Relaxed structures: In0.375Ga0.625As/AlAs0.625Sb0.375 on In0.375Al0.625As(001)

Each layer is strained to the substrate's lattice, and an alloy is one quasirandom cell.

A superlattice of the two layers (Al24As41Ga15In9Sb7), relaxed in r2SCAN:
96
Lattice="8.235 0 0 0 8.235 0 0 0 35.0462" pbc="T T T"
Ga 0 4.154 0.593
In 0 8.205 0.632
Ga 4.117 0.031 0.658
Ga 4.117 4.08 0.65
As 2.048 4.192 2.011
As 6.187 4.192 2.011
As 2.16 8.154 2.127
As 6.075 8.154 2.127
Ga 2.097 6.135 3.538
Ga 6.138 6.135 3.538
In 2.08 2.093 3.581
In 6.155 2.093 3.581
As 0 6.17 4.888
As 4.117 6.07 5.01
As 0 2.05 5.113
As 4.117 2.167 5.197
In 0 4.169 6.597
Ga 4.117 4.161 6.596
In 0 8.171 6.604
In 4.117 8.194 6.595
As 2.164 4.142 8.095
As 6.071 4.142 8.095
As 2.063 8.227 8.211
As 6.172 8.227 8.211
Ga 2.096 2.102 9.534
Ga 6.139 2.102 9.534
Ga 2.096 6.148 9.53
Ga 6.139 6.148 9.53
As 0 6.075 10.833
As 0 2.176 10.88
As 4.117 2.063 11.002
As 4.118 6.176 10.95
Ga 0 4.159 12.349
In 0 8.215 12.335
Ga 4.118 4.156 12.367
Ga 4.118 8.198 12.376
As 2.058 4.211 13.748
As 6.177 4.211 13.748
As 2.146 8.142 13.834
As 6.089 8.142 13.834
In 2.09 2.083 15.278
In 6.145 2.083 15.278
Ga 2.073 6.151 15.279
Ga 6.162 6.151 15.279
As 4.117 6.145 16.722
As 0 6.162 16.686
As 0 2.067 16.826
As 4.118 2.079 16.912
Al 0 4.129 18.149
Al 0 8.216 18.107
Al 4.117 4.154 18.214
Al 4.117 8.192 18.151
As 2.04 8.22 19.51
As 6.195 8.22 19.51
As 2.035 4.123 19.577
As 6.2 4.123 19.577
Al 2.049 2.025 20.941
Al 6.186 2.025 20.941
Al 1.968 6.2 20.924
Al 6.267 6.2 20.924
As 0 2.014 22.349
As 4.117 1.993 22.342
As 0 6.226 22.392
Sb 4.117 6.209 22.438
Al 0 4.11 23.673
Al 4.117 3.963 23.794
Al 0 0.019 23.853
Al 4.117 0.123 23.972
As 2.019 0.053 25.323
As 6.216 0.053 25.323
Sb 2.018 4.079 25.344
Sb 6.217 4.079 25.344
Al 2.054 6.297 26.775
Al 6.181 6.297 26.775
Al 1.936 1.951 26.898
Al 6.299 1.951 26.898
As 0 2.005 28.41
Sb 4.117 2.007 28.384
Sb 0 6.206 28.411
Sb 4.117 6.225 28.403
Al 0 3.989 29.875
Al 0 0.107 29.961
Al 4.117 4.1 29.957
Al 4.117 0.014 30.076
As 2.037 4.06 31.314
As 6.198 4.06 31.314
As 2.018 0.049 31.405
As 6.217 0.049 31.405
Al 1.948 6.145 32.656
Al 6.287 6.145 32.656
Al 2.067 2.084 32.838
Al 6.168 2.084 32.838
As 0 6.087 34.119
Sb 4.117 6.17 34.137
As 0 2.152 34.202
As 4.117 2.06 34.27
